Relaxed point defects in La2FeAlO6 (R-3)

Each is one defect in a periodic cell, named by the atoms that it adds and removes. Nearby atoms may have rearranged, and its site needn't be the most stable one. Unless it was free, the lattice is the bulk crystal's, which may come from another functional.

One O vacancy (Al8Fe8La16O47, net moment 2 μB), relaxed in r2SCAN+U:
79
Lattice="-5.4912 3.1703 8.8623 -5.4912 -3.1703 -8.8623 0 0 26.5868" pbc="T T T"
O -6.698 -2.194 -3.325
O -5.204 -1.608 -1.184
La -8.228 -1.561 -1.069
Fe -0.018 -0.01 0.007
O -6.813 -1.164 1.1
O -9.432 -0.585 1.11
O -3.887 -0.523 1.065
Al -2.745 -1.583 2.208
O -7.927 -0.086 3.235
O -4.238 -2.085 3.301
La -5.544 -0.009 3.337
O -2.457 -0.049 3.292
La -10.954 0.009 3.357
Fe -2.76 1.561 4.436
La -2.786 -1.57 5.525
O -5.779 -1.533 5.549
O -6.64 1.034 5.547
O -9.567 0.374 5.568
O -4.008 0.508 5.583
Al -5.505 0.008 6.643
O -4.343 -1.041 7.747
O -7.001 -0.54 7.688
O -1.534 -0.512 7.73
O -5.217 1.539 7.731
La -8.265 1.562 7.711
La -5.573 -3.108 7.758
Fe -2.765 -1.597 8.875
O -6.637 -2.115 9.935
O -8.535 0.039 10.009
La -5.499 0.023 9.97
O -3.073 0 10.03
La -0.016 0.005 9.964
O -6.739 2.091 10.025
Al -5.475 -3.152 11.054
Al -2.754 1.564 11.072
O -5.196 -1.615 12.141
La -2.768 -1.571 12.192
O -7.083 0.544 12.183
O -1.576 0.538 12.177
O -4.247 1.079 12.174
Fe -5.502 -0.003 13.29
O -6.747 -1.144 14.389
O -3.939 -0.578 14.409
La -2.757 1.588 14.36
O -5.857 1.547 14.497
O -9.493 -0.6 14.565
Al -8.123 -1.551 15.448
Al -2.761 -1.581 15.511
Al -5.52 3.14 15.517
O -4.263 -2.113 16.567
O -8.04 -0.142 16.643
La -5.48 -0.01 16.649
O -2.5 -0.034 16.584
O -4.374 2.136 16.668
Fe -2.766 1.592 17.724
O -6.636 1.001 18.811
La -8.179 -1.573 18.914
O -5.744 -1.548 18.88
O -9.452 0.517 18.91
O -3.96 0.483 18.902
Al -5.48 0.002 19.951
O -1.475 -0.473 20.928
O -7.012 -0.508 20.996
La -2.742 1.55 21.003
O -5.201 1.557 21.014
O -4.371 -0.989 21.09
Fe -2.772 -1.571 22.191
Fe -5.506 3.156 22.162
La -5.562 -0.036 23.232
O -8.513 0.031 23.291
O -6.774 2.111 23.295
O -3.217 0.069 23.56
O -7.054 0.595 25.45
O -1.668 0.587 25.548
Fe -5.472 0.016 26.584
O -5.701 1.69 27.601
La -8.215 1.551 27.747
O -4.342 2.131 29.911
La -5.446 3.122 32.082
